Relaxed structures from a DFT study of Se on S's site in free-standing monolayer 1T-ZrS2

They can include metastable forms and reference structures, such as a clean host or a free molecule. Learned potentials proposed many of the starting structures, and made any amorphous part.

A slab (S71SeZr36, charge +2), relaxed in r2SCAN+rVV10:
108
Lattice="22.0701 0 0 -11.035 19.1132 0 0 0 19" pbc="T T F"
S -0.087 4.28 7.843
S 1.789 0.98 7.851
S 5.55 1.052 7.914
S 3.74 4.347 7.861
S 9.234 1.069 8.019
S 7.417 4.323 8.039
S 18.282 4.29 7.968
S -1.913 7.486 7.977
S 5.654 7.547 8.045
S 16.443 7.496 8.049
S 11.006 16.819 8.02
S -7.386 16.912 8.024
S -3.661 16.959 8.013
S 12.895 1.069 8.089
S 16.556 1.066 8.09
S 20.257 1.089 8.051
S 11.054 4.296 8.102
S 14.69 4.267 8.094
S 1.839 7.376 8.091
S -3.7 10.623 8.087
S 0.012 10.604 8.097
S -5.546 13.767 8.09
S -1.828 13.782 8.084
S 1.862 13.79 8.13
S 0.03 16.974 8.081
S 3.699 16.977 8.128
S 9.2 7.487 8.201
S 12.826 7.478 8.16
S 3.719 10.61 8.181
S 14.652 10.638 8.154
S 5.546 13.787 8.208
S 9.192 13.792 8.25
S 12.831 13.778 8.187
S 7.38 16.956 8.167
S 7.369 10.632 8.257
S 11.002 10.639 8.254
Zr 1.894 3.174 8.999
Zr 11.041 18.876 9.221
Zr 20.113 3.291 9.306
Zr -0.142 6.398 9.342
Zr 3.904 6.493 9.262
Zr -7.323 19.101 9.345
Zr 5.557 3.164 9.355
Zr 18.305 6.422 9.406
Zr -3.657 19.102 9.404
Zr 14.716 0.003 9.538
Zr 18.39 0.021 9.513
Zr 9.21 3.169 9.463
Zr 12.857 3.186 9.533
Zr 16.495 3.201 9.532
Zr 1.825 9.546 9.538
Zr -1.875 9.593 9.527
Zr 16.526 9.576 9.546
Zr -0.001 12.737 9.539
Zr -3.685 12.758 9.522
Zr -5.497 15.93 9.451
Zr -1.827 15.921 9.498
Zr 0.012 19.106 9.502
Zr 7.444 6.355 9.621
Zr 11.055 6.379 9.61
Zr 14.682 6.388 9.553
Zr 14.72 12.727 9.597
Zr 3.659 12.753 9.596
Zr -9.14 15.871 9.599
Zr 1.835 15.93 9.566
Zr 5.499 15.943 9.593
Zr 5.538 9.627 9.703
Zr 9.206 9.564 9.723
Zr 12.862 9.569 9.656
Zr 7.358 12.747 9.692
Zr 11.038 12.738 9.714
Zr 9.149 15.886 9.687
S 3.621 2.162 10.657
S 7.31 2.12 10.848
S 5.421 5.282 10.844
S -1.945 5.363 10.805
S -5.542 18.096 10.84
S -9.23 18.16 10.82
S 11.012 2.116 10.945
S 18.465 2.188 10.891
S 16.557 5.33 10.935
S -0.026 8.395 10.903
S 3.656 8.356 10.94
S -3.694 8.482 10.932
S -3.685 14.889 10.934
S -1.871 18.068 10.904
S 9.312 18.16 10.914
S 14.718 2.134 10.978
S 1.333 4.762 10.983
S 9.19 5.249 11.014
S 12.879 5.291 11.011
S 14.734 8.488 11.024
S 1.813 11.635 11
S -5.498 11.691 11
S -1.847 11.668 10.971
S -7.31 14.91 10.997
S -0.018 14.863 10.972
S 3.662 14.878 11.029
S 1.832 18.068 10.974
S 5.546 18.1 10.991
S 7.337 8.452 11.094
S 11.05 8.469 11.104
S 5.481 11.692 11.115
S 9.188 11.694 11.15
S 12.908 11.692 11.097
S 7.337 14.905 11.107
S 11.067 14.918 11.078
Se 0.208 2.817 11.157

A slab (S71SeZr36, charge +2), relaxed in r2SCAN+rVV10:
108
Lattice="22.0701 0 0 -11.035 19.1132 0 0 0 19" pbc="T T F"
S 3.775 4.304 7.843
S 1.892 0.978 7.9
S -0.047 4.334 7.894
S 16.523 1.065 8.026
S 20.222 1.055 7.953
S 7.45 4.286 7.98
S 18.33 4.321 8.049
S 5.597 7.497 7.98
S -1.987 7.552 8.034
S -7.328 16.805 8.04
S 7.346 16.961 8.028
S 5.471 1.094 8.096
S 9.181 1.062 8.101
S 12.851 1.065 8.088
S 11.051 4.264 8.094
S 14.693 4.293 8.102
S 1.844 7.381 8.091
S 9.311 7.5 8.051
S 3.671 10.607 8.103
S 7.379 10.625 8.097
S 1.818 13.791 8.133
S 5.509 13.782 8.091
S 9.226 13.763 8.106
S 11.07 16.899 8.054
S -0.023 16.976 8.132
S 3.65 16.973 8.083
S 12.922 7.477 8.162
S 16.546 7.487 8.201
S -0.039 10.614 8.179
S 11.097 10.639 8.164
S -1.87 13.787 8.213
S 12.918 13.772 8.205
S -3.703 16.957 8.181
S -3.694 10.632 8.257
S 14.743 10.636 8.26
S -5.515 13.784 8.259
Zr 1.822 3.178 9.023
Zr -0.234 6.503 9.247
Zr 5.622 3.298 9.347
Zr 3.826 6.408 9.345
Zr -7.359 18.845 9.258
Zr 20.184 3.178 9.37
Zr 7.442 6.421 9.401
Zr 7.337 19.102 9.428
Zr 11.006 19.078 9.376
Zr 7.357 0.018 9.536
Zr 11.031 0.003 9.541
Zr 9.25 3.201 9.539
Zr 12.89 3.184 9.529
Zr 16.537 3.166 9.468
Zr 1.855 9.547 9.536
Zr 5.558 9.597 9.541
Zr 3.679 12.738 9.545
Zr 7.364 12.757 9.534
Zr 5.505 15.921 9.502
Zr 9.172 15.924 9.471
Zr 3.666 19.105 9.502
Zr 11.063 6.386 9.554
Zr 14.688 6.376 9.611
Zr 18.298 6.361 9.625
Zr 9.222 9.573 9.556
Zr 11.027 12.718 9.615
Zr 0.021 12.752 9.598
Zr -1.82 15.941 9.6
Zr 1.842 15.93 9.568
Zr 12.818 15.852 9.631
Zr -1.862 9.629 9.697
Zr 12.888 9.564 9.663
Zr 16.541 9.561 9.725
Zr -3.677 12.743 9.698
Zr 14.712 12.73 9.728
Zr -5.466 15.872 9.7
S -1.742 5.304 10.846
S 5.638 5.381 10.821
S 14.73 2.115 10.945
S 18.427 2.122 10.863
Se 0.075 2.168 10.874
S 7.285 2.191 10.909
S 9.194 5.331 10.937
S 0.02 8.357 10.933
S 3.7 8.399 10.909
S 7.374 8.481 10.939
S 7.357 14.886 10.948
S -9.153 18.137 10.854
S -5.624 18.137 10.938
S 5.543 18.066 10.913
S 9.211 18.083 10.865
S 11.03 2.134 10.98
S 3.483 2.926 11.021
S 2.434 4.74 11.019
S 16.556 5.25 11.016
S 12.869 5.287 11.011
S 11.015 8.482 11.03
S 1.865 11.635 11.002
S 5.523 11.671 10.983
S 9.174 11.686 11.014
S 0.019 14.876 11.033
S 3.695 14.864 10.977
S 10.985 14.898 11.021
S -1.865 18.097 11.002
S 1.845 18.068 10.975
S -3.657 8.454 11.095
S 14.7 8.465 11.108
S -1.799 11.687 11.117
S 12.842 11.682 11.11
S -7.38 14.903 11.099
S -3.651 14.896 11.118
S -5.506 11.686 11.157

A slab (S71SeZr36), relaxed in r2SCAN+rVV10:
108
Lattice="22.0701 0 0 -11.035 19.1132 0 0 0 19" pbc="T T F"
S 9.194 1.062 7.945
S 12.876 1.063 7.946
S 11.036 4.247 7.946
S 9.195 7.432 7.947
S 12.875 7.432 7.947
S -3.678 10.616 7.946
S 0 10.615 7.946
S 3.678 10.616 7.947
S 7.356 10.618 7.946
S 11.035 10.619 7.945
S 14.714 10.618 7.945
S -5.519 13.805 7.944
S -1.84 13.803 7.94
S 1.84 13.803 7.941
S 5.518 13.805 7.946
S -3.681 16.991 7.945
S 0 16.99 7.94
S 3.681 16.991 7.946
S 1.825 1.068 7.996
S 5.509 1.063 7.962
S 16.56 1.062 7.962
S 20.244 1.07 7.998
S -0.001 4.232 7.997
S 3.681 4.249 7.974
S 7.355 4.247 7.954
S 14.715 4.246 7.954
S 18.39 4.248 7.974
S -1.836 7.426 7.964
S 1.835 7.426 7.964
S 5.514 7.431 7.955
S 16.554 7.431 7.954
S 9.195 13.805 7.951
S 12.874 13.806 7.951
S -7.36 16.997 7.96
S 7.36 16.996 7.961
S 11.034 16.988 7.972
Zr 3.681 -0.002 9.418
Zr 7.358 -0.001 9.388
Zr 11.035 -0.001 9.382
Zr 14.712 -0.001 9.388
Zr 18.389 -0.001 9.417
Zr 1.855 3.2 9.418
Zr 5.521 3.182 9.406
Zr 9.196 3.186 9.386
Zr 12.871 3.185 9.389
Zr 16.543 3.186 9.405
Zr 20.209 3.197 9.426
Zr -3.681 6.378 9.407
Zr 0.003 6.377 9.419
Zr 3.685 6.378 9.41
Zr 7.359 6.371 9.391
Zr 11.035 6.372 9.386
Zr 14.712 6.373 9.392
Zr -5.519 9.558 9.387
Zr -1.84 9.558 9.389
Zr 1.839 9.559 9.388
Zr 5.52 9.559 9.389
Zr 9.196 9.556 9.386
Zr 12.873 9.557 9.384
Zr -7.357 12.742 9.387
Zr -3.678 12.743 9.382
Zr 0 12.743 9.382
Zr 3.678 12.743 9.383
Zr 7.357 12.742 9.386
Zr 11.034 12.741 9.388
Zr -5.519 15.926 9.387
Zr -1.84 15.927 9.38
Zr 1.838 15.927 9.381
Zr 5.517 15.927 9.388
Zr 9.193 15.926 9.403
Zr 12.874 15.924 9.399
Zr 11.036 19.1 9.426
S 7.367 2.119 10.834
S 11.035 2.121 10.826
S 14.704 2.12 10.835
S 5.526 5.314 10.841
S 9.198 5.309 10.828
S 12.871 5.309 10.829
S 16.544 5.313 10.84
S -3.68 8.506 10.835
S 0 8.507 10.839
S 3.68 8.505 10.836
S 7.359 8.497 10.828
S 11.035 8.495 10.825
S 14.712 8.498 10.828
S -5.516 11.681 10.825
S -1.839 11.684 10.824
S 1.838 11.684 10.825
S 5.515 11.682 10.826
S 9.195 11.678 10.827
S 12.875 11.678 10.826
S -7.349 14.859 10.832
S -3.675 14.865 10.823
S 0 14.866 10.821
S 3.674 14.865 10.824
S 7.349 14.859 10.833
S 11.036 14.857 10.837
S -5.507 18.044 10.837
S -1.837 18.049 10.823
S 1.836 18.049 10.824
S 5.507 18.045 10.838
S 3.698 2.121 10.854
S 18.371 2.121 10.856
S -1.848 5.327 10.857
S 1.846 5.326 10.856
S -9.183 18.034 10.854
S 9.183 18.034 10.855
Se 0.002 2.123 11.06

A slab (S71SeZr36, charge +1, net moment 1 μB), relaxed in r2SCAN+rVV10:
108
Lattice="22.0701 0 0 -11.035 19.1132 0 0 0 19" pbc="T T F"
S 1.829 1.066 7.987
S 5.512 1.065 7.97
S 9.193 1.065 7.96
S 12.876 1.066 7.96
S 16.556 1.064 7.971
S 20.24 1.067 7.99
S -0.002 4.237 7.987
S 7.356 4.248 7.972
S 11.035 4.248 7.967
S 14.712 4.248 7.972
S 3.689 4.253 7.977
S 18.381 4.253 7.977
S -1.841 7.429 7.97
S 1.84 7.428 7.97
S 5.517 7.431 7.972
S 9.195 7.431 7.969
S 12.873 7.431 7.969
S 16.55 7.431 7.971
S -3.681 10.615 7.961
S -0.001 10.614 7.957
S 3.68 10.615 7.961
S 7.357 10.616 7.965
S 11.034 10.617 7.967
S 14.712 10.617 7.966
S -5.521 13.803 7.961
S -1.842 13.802 7.951
S 1.84 13.803 7.951
S 5.52 13.803 7.959
S 9.195 13.802 7.968
S 12.873 13.802 7.968
S -7.36 16.992 7.969
S -3.683 16.991 7.955
S 0 16.991 7.95
S 3.681 16.991 7.956
S 7.359 16.992 7.969
S 11.034 16.978 7.975
Zr 11.034 -0.001 9.395
Zr 14.711 -0.002 9.398
Zr 1.856 3.199 9.403
Zr 5.521 3.18 9.422
Zr 9.195 3.186 9.405
Zr 12.87 3.185 9.409
Zr 16.54 3.186 9.42
Zr 20.206 3.198 9.411
Zr -3.681 6.379 9.418
Zr 0.002 6.377 9.414
Zr 3.682 6.378 9.424
Zr 7.359 6.371 9.412
Zr 11.035 6.371 9.41
Zr 14.71 6.373 9.415
Zr -5.52 9.558 9.407
Zr -1.84 9.559 9.403
Zr 1.837 9.56 9.399
Zr 5.52 9.557 9.406
Zr 9.196 9.556 9.409
Zr 12.872 9.556 9.407
Zr -7.357 12.741 9.407
Zr -3.679 12.742 9.396
Zr -0.001 12.743 9.39
Zr 3.677 12.742 9.396
Zr 7.356 12.74 9.406
Zr 11.034 12.739 9.409
Zr -5.517 15.926 9.401
Zr -1.839 15.926 9.389
Zr 1.838 15.927 9.391
Zr 5.516 15.926 9.398
Zr 9.192 15.922 9.417
Zr 12.875 15.922 9.414
Zr -7.354 19.11 9.417
Zr -3.677 19.109 9.4
Zr 7.351 19.11 9.419
Zr 11.035 19.095 9.411
S 7.362 2.117 10.849
S 11.034 2.117 10.844
S 0 8.501 10.847
S 11.034 8.495 10.849
S -5.514 11.682 10.844
S -1.838 11.684 10.837
S 1.836 11.683 10.836
S 5.513 11.683 10.843
S 9.193 11.679 10.848
S 12.875 11.679 10.848
S -7.351 14.863 10.848
S -3.674 14.866 10.836
S -0.001 14.866 10.831
S 3.673 14.865 10.835
S 7.349 14.862 10.848
S -5.512 18.046 10.847
S -1.838 18.047 10.835
S 1.836 18.047 10.835
S 5.51 18.047 10.847
S 3.686 2.12 10.857
S 14.707 2.118 10.851
S 18.381 2.121 10.858
S -1.843 5.319 10.856
S 1.839 5.317 10.856
S 5.521 5.311 10.856
S 9.197 5.307 10.851
S 12.871 5.307 10.851
S 16.547 5.311 10.856
S -3.678 8.502 10.851
S 3.676 8.503 10.85
S 7.356 8.497 10.85
S 14.712 8.497 10.85
S 11.035 14.86 10.853
S -9.189 18.042 10.856
S 9.188 18.041 10.857
Se 0.002 2.123 11.05

A slab (S71SeZr36, charge +2), relaxed in HSE06:
108
Lattice="22.0655 0 0 -11.0328 19.1093 0 0 0 19" pbc="T T F"
S 1.788 0.989 7.846
S 5.547 1.054 7.904
S -0.086 4.283 7.85
S 3.73 4.346 7.864
S 9.23 1.067 7.999
S 20.26 1.097 8.041
S 7.413 4.316 8.019
S 18.282 4.291 7.958
S -1.909 7.483 7.973
S 5.664 7.548 8.01
S 16.445 7.493 8.033
S 11.008 16.807 7.98
S -7.379 16.913 8.001
S -3.658 16.959 7.994
S 12.892 1.067 8.064
S 16.554 1.067 8.068
S 11.053 4.29 8.076
S 14.692 4.264 8.073
S 1.837 7.366 8.09
S 12.831 7.472 8.13
S -3.692 10.619 8.072
S 0.012 10.599 8.084
S 14.658 10.633 8.125
S -5.537 13.765 8.065
S -1.825 13.779 8.063
S 1.859 13.788 8.104
S 12.837 13.772 8.149
S 0.029 16.971 8.057
S 3.695 16.975 8.098
S 7.378 16.955 8.131
S 9.205 7.481 8.165
S 3.715 10.607 8.153
S 7.373 10.627 8.213
S 11.009 10.633 8.213
S 5.544 13.784 8.168
S 9.195 13.786 8.203
Zr 1.891 3.173 9.012
Zr 3.924 6.503 9.232
Zr 11.04 18.853 9.183
Zr 5.557 3.166 9.339
Zr 20.104 3.292 9.298
Zr -0.147 6.394 9.339
Zr -7.321 19.096 9.326
Zr 9.21 3.167 9.434
Zr 18.302 6.422 9.391
Zr -5.492 15.925 9.422
Zr -3.655 19.098 9.382
Zr 14.713 0.001 9.504
Zr 18.386 0.016 9.48
Zr 12.855 3.184 9.501
Zr 16.489 3.198 9.51
Zr 14.683 6.386 9.525
Zr 1.828 9.542 9.515
Zr -1.872 9.592 9.514
Zr 16.526 9.574 9.522
Zr 0.002 12.733 9.512
Zr -3.681 12.754 9.494
Zr -1.825 15.918 9.47
Zr 1.836 15.926 9.532
Zr 5.498 15.937 9.548
Zr 0.013 19.101 9.472
Zr 7.456 6.356 9.583
Zr 11.06 6.377 9.572
Zr 12.863 9.565 9.616
Zr -7.344 12.721 9.559
Zr 3.66 12.75 9.556
Zr 7.36 12.744 9.637
Zr -9.132 15.859 9.557
Zr 9.149 15.873 9.636
Zr 5.547 9.632 9.657
Zr 9.211 9.562 9.676
Zr 11.04 12.733 9.664
S 3.623 2.158 10.64
S 7.314 2.121 10.819
S 5.433 5.292 10.809
S -1.952 5.363 10.791
S -9.233 18.143 10.78
S -5.54 18.089 10.809
S 11.013 2.116 10.907
S 14.713 2.129 10.942
S 18.455 2.179 10.862
S 16.549 5.328 10.906
S -0.02 8.401 10.882
S 3.674 8.363 10.9
S -3.695 8.482 10.907
S -1.845 11.672 10.942
S -3.683 14.887 10.899
S -0.015 14.861 10.936
S -1.867 18.064 10.87
S 1.835 18.063 10.935
S 5.547 18.089 10.947
S 9.311 18.141 10.866
S 1.315 4.753 10.985
S 9.195 5.251 10.973
S 12.875 5.29 10.971
S 7.345 8.456 11.043
S 14.729 8.487 10.986
S 1.82 11.637 10.962
S -5.498 11.691 10.963
S 12.905 11.689 11.047
S -7.309 14.902 10.954
S 3.668 14.873 10.982
S 11.064 14.908 11.024
S 11.05 8.469 11.056
S 5.489 11.694 11.062
S 9.19 11.692 11.092
S 7.338 14.896 11.051
Se 0.198 2.824 11.154

A slab (S71SeZr36), relaxed in HSE06:
108
Lattice="22.0655 0 0 -11.0328 19.1093 0 0 0 19" pbc="T T F"
S 1.825 1.068 7.994
S 5.511 1.062 7.964
S 9.194 1.062 7.954
S 12.873 1.063 7.956
S 16.555 1.062 7.968
S 20.239 1.07 7.998
S -0.002 4.232 7.996
S 3.682 4.25 7.974
S 7.356 4.246 7.96
S 11.034 4.247 7.957
S 14.71 4.246 7.962
S 18.384 4.248 7.976
S -1.837 7.426 7.967
S 1.837 7.426 7.967
S 5.515 7.431 7.961
S 9.194 7.432 7.957
S 12.872 7.431 7.958
S 16.549 7.431 7.962
S -3.678 10.615 7.956
S 0 10.614 7.955
S 3.678 10.615 7.956
S 7.356 10.616 7.957
S 11.033 10.616 7.958
S 14.71 10.616 7.957
S -5.517 13.801 7.955
S -1.839 13.8 7.952
S 1.839 13.801 7.953
S 5.517 13.802 7.956
S 9.193 13.801 7.961
S 12.872 13.801 7.96
S -7.357 16.991 7.963
S -3.679 16.986 7.953
S 0.001 16.986 7.952
S 3.679 16.987 7.956
S 7.358 16.992 7.967
S 11.032 16.984 7.975
Zr 3.681 -0.001 9.409
Zr 7.357 -0.001 9.387
Zr 11.033 -0.001 9.386
Zr 14.709 -0.001 9.389
Zr 18.385 -0.001 9.412
Zr 1.855 3.198 9.41
Zr 5.521 3.182 9.401
Zr 9.194 3.185 9.388
Zr 12.869 3.185 9.392
Zr 16.54 3.186 9.403
Zr 20.206 3.196 9.418
Zr -3.68 6.376 9.404
Zr 0.002 6.375 9.411
Zr 3.683 6.376 9.405
Zr 7.358 6.37 9.392
Zr 11.033 6.37 9.39
Zr 14.709 6.372 9.395
Zr -5.518 9.556 9.39
Zr -1.84 9.556 9.389
Zr 1.839 9.556 9.388
Zr 5.519 9.557 9.391
Zr 9.194 9.554 9.391
Zr 12.871 9.555 9.39
Zr -7.355 12.739 9.391
Zr -3.677 12.74 9.387
Zr 0 12.74 9.386
Zr 3.678 12.74 9.387
Zr 7.356 12.74 9.39
Zr 11.032 12.738 9.392
Zr -9.193 15.921 9.398
Zr -5.517 15.923 9.387
Zr -1.839 15.924 9.384
Zr 1.838 15.924 9.386
Zr 5.516 15.924 9.39
Zr 9.192 15.923 9.402
Zr 11.034 19.095 9.418
S 3.696 2.121 10.839
S 7.363 2.119 10.825
S 11.032 2.121 10.822
S 14.702 2.12 10.828
S 18.369 2.121 10.844
S -1.846 5.326 10.843
S 1.846 5.323 10.842
S 5.524 5.311 10.83
S 9.196 5.307 10.823
S 12.869 5.308 10.825
S 16.543 5.312 10.832
S -3.679 8.502 10.828
S 0 8.503 10.829
S 3.679 8.502 10.828
S 7.357 8.494 10.824
S 11.033 8.493 10.824
S 14.709 8.496 10.825
S -5.515 11.679 10.822
S -1.838 11.68 10.82
S 1.838 11.68 10.82
S 5.515 11.679 10.822
S 9.193 11.677 10.824
S 12.872 11.677 10.824
S -7.349 14.859 10.825
S -3.675 14.863 10.819
S 0 14.863 10.818
S 3.675 14.862 10.821
S 7.349 14.858 10.827
S 11.034 14.856 10.83
S -9.181 18.033 10.84
S -5.508 18.043 10.827
S -1.837 18.046 10.819
S 1.836 18.046 10.82
S 5.508 18.043 10.83
S 9.183 18.033 10.843
Se 0.002 2.125 11.048

A slab (S71SeZr36, charge -1, net moment 1 μB), relaxed in r2SCAN+rVV10:
108
Lattice="22.0701 0 0 -11.035 19.1132 0 0 0 19" pbc="T T F"
S 9.195 1.059 7.944
S 12.876 1.06 7.944
S 7.355 4.245 7.948
S 11.035 4.245 7.936
S 14.715 4.245 7.95
S 5.516 7.431 7.948
S 9.194 7.431 7.94
S 12.875 7.431 7.942
S 16.553 7.43 7.947
S -3.678 10.617 7.942
S -0.001 10.616 7.937
S 3.678 10.617 7.943
S 7.356 10.618 7.937
S 11.034 10.619 7.942
S 14.713 10.618 7.936
S -5.518 13.804 7.944
S -1.84 13.803 7.94
S 1.84 13.803 7.942
S 5.518 13.804 7.945
S 12.873 13.804 7.949
S -3.681 16.989 7.939
S 0 16.989 7.942
S 3.68 16.989 7.941
S 1.826 1.066 7.992
S 5.509 1.059 7.956
S 16.559 1.06 7.961
S 20.242 1.067 7.994
S -0.001 4.233 7.993
S 3.679 4.247 7.959
S 18.39 4.246 7.96
S -1.836 7.426 7.957
S 1.835 7.426 7.955
S 9.196 13.805 7.951
S -7.361 16.994 7.959
S 7.36 16.994 7.96
S 11.034 16.987 7.962
Zr 7.356 -0.001 9.389
Zr 11.034 -0.001 9.385
Zr 14.713 0 9.39
Zr 1.852 3.193 9.419
Zr 5.518 3.182 9.4
Zr 9.194 3.185 9.384
Zr 12.872 3.184 9.387
Zr 16.548 3.187 9.405
Zr 20.212 3.195 9.423
Zr -3.679 6.376 9.402
Zr 0.002 6.374 9.413
Zr 3.681 6.372 9.402
Zr 7.357 6.369 9.385
Zr 11.034 6.37 9.382
Zr 14.712 6.37 9.386
Zr -1.84 9.557 9.385
Zr 1.84 9.556 9.385
Zr 5.518 9.555 9.385
Zr 9.195 9.555 9.383
Zr 12.873 9.555 9.382
Zr 16.55 9.556 9.384
Zr -7.358 12.741 9.386
Zr -3.68 12.741 9.383
Zr -0.001 12.741 9.382
Zr 3.677 12.741 9.385
Zr 7.356 12.739 9.387
Zr 11.034 12.739 9.388
Zr -9.195 15.924 9.403
Zr -5.519 15.926 9.389
Zr -1.841 15.926 9.382
Zr 1.839 15.927 9.385
Zr 5.516 15.926 9.389
Zr 9.192 15.921 9.406
Zr -7.357 19.111 9.414
Zr 7.353 19.111 9.415
Zr 11.032 19.092 9.423
S 7.364 2.12 10.839
S 11.033 2.12 10.826
S 14.703 2.12 10.842
S 5.524 5.312 10.837
S 9.196 5.308 10.825
S 12.87 5.309 10.827
S 16.543 5.314 10.838
S -3.682 8.503 10.839
S -0.001 8.505 10.837
S 3.679 8.502 10.839
S 7.357 8.494 10.826
S 11.034 8.493 10.83
S 14.71 8.495 10.826
S -5.517 11.68 10.826
S -1.841 11.682 10.825
S 1.837 11.682 10.827
S 5.514 11.679 10.826
S 9.194 11.676 10.829
S 12.874 11.676 10.827
S -7.351 14.857 10.841
S -3.677 14.862 10.826
S -0.002 14.864 10.83
S 3.674 14.862 10.828
S 7.349 14.857 10.843
S 11.034 14.854 10.84
S -5.51 18.044 10.838
S -1.838 18.048 10.828
S 1.834 18.048 10.828
S 5.507 18.045 10.842
S 3.697 2.119 10.853
S 18.37 2.12 10.856
S -1.848 5.329 10.855
S 1.845 5.327 10.852
S -9.184 18.034 10.856
S 9.182 18.034 10.856
Se 0.001 2.124 11.064

A slab (S71SeZr36, charge -2), relaxed in r2SCAN+rVV10:
108
Lattice="22.0701 0 0 -11.035 19.1132 0 0 0 19" pbc="T T F"
S 9.194 1.057 7.943
S 12.874 1.057 7.942
S 7.354 4.244 7.946
S 11.034 4.243 7.93
S 14.714 4.244 7.946
S 5.516 7.429 7.945
S 9.193 7.43 7.938
S 12.874 7.429 7.94
S 16.551 7.429 7.944
S -3.679 10.616 7.94
S -0.001 10.614 7.932
S 3.676 10.617 7.94
S 7.355 10.617 7.93
S 11.034 10.618 7.94
S 14.712 10.616 7.929
S -5.519 13.802 7.942
S -1.841 13.801 7.939
S 1.84 13.801 7.941
S 5.516 13.803 7.944
S 9.195 13.802 7.949
S 12.872 13.802 7.947
S -3.682 16.987 7.933
S -0.001 16.987 7.941
S 3.68 16.987 7.937
S 1.826 1.064 7.992
S 5.509 1.058 7.954
S 16.559 1.058 7.959
S 20.24 1.064 7.993
S -0.002 4.231 7.99
S 3.678 4.244 7.951
S 18.39 4.244 7.952
S -1.837 7.425 7.954
S 1.834 7.425 7.951
S -7.362 16.992 7.955
S 7.358 16.993 7.958
S 11.033 16.985 7.954
Zr 14.711 -0.001 9.391
Zr 1.853 3.193 9.422
Zr 5.517 3.183 9.401
Zr 9.193 3.183 9.385
Zr 12.872 3.183 9.386
Zr 16.547 3.185 9.403
Zr 20.212 3.194 9.425
Zr -0.001 6.371 9.409
Zr 3.678 6.37 9.401
Zr 7.355 6.369 9.385
Zr 11.033 6.369 9.382
Zr 14.711 6.369 9.385
Zr 18.389 6.372 9.4
Zr -1.842 9.555 9.386
Zr 1.838 9.554 9.386
Zr 5.516 9.554 9.384
Zr 9.194 9.554 9.383
Zr 12.872 9.554 9.383
Zr 16.549 9.554 9.384
Zr -3.681 12.739 9.385
Zr -0.002 12.74 9.384
Zr 3.676 12.74 9.386
Zr 7.354 12.739 9.388
Zr 11.033 12.739 9.388
Zr 14.711 12.74 9.386
Zr -5.52 15.925 9.389
Zr -1.842 15.925 9.384
Zr 1.838 15.926 9.387
Zr 5.516 15.925 9.393
Zr 9.192 15.921 9.403
Zr 12.873 15.922 9.404
Zr -7.359 19.11 9.411
Zr -3.681 19.111 9.389
Zr -0.002 19.111 9.386
Zr 7.353 19.11 9.415
Zr 11.031 19.09 9.425
S 7.362 2.12 10.847
S 11.031 2.12 10.829
S 14.701 2.121 10.848
S 5.522 5.313 10.84
S 9.194 5.309 10.828
S 12.869 5.309 10.829
S 16.541 5.314 10.839
S -3.684 8.501 10.845
S -0.003 8.503 10.839
S 3.677 8.501 10.845
S 7.354 8.493 10.829
S 11.032 8.493 10.837
S 14.709 8.494 10.829
S -5.518 11.679 10.829
S -1.843 11.681 10.828
S 1.836 11.681 10.83
S 5.511 11.678 10.829
S 9.192 11.676 10.832
S 12.871 11.676 10.83
S -7.353 14.857 10.848
S -3.679 14.861 10.83
S -0.004 14.863 10.838
S 3.671 14.861 10.833
S 11.032 14.854 10.843
S -5.512 18.045 10.84
S -1.84 18.048 10.831
S 1.832 18.048 10.831
S 5.505 18.045 10.846
S 3.696 2.118 10.856
S 18.367 2.119 10.859
S -1.849 5.33 10.856
S 1.843 5.328 10.854
S 7.348 14.857 10.85
S -9.184 18.034 10.859
S 9.179 18.033 10.859
Se -0.002 2.123 11.071
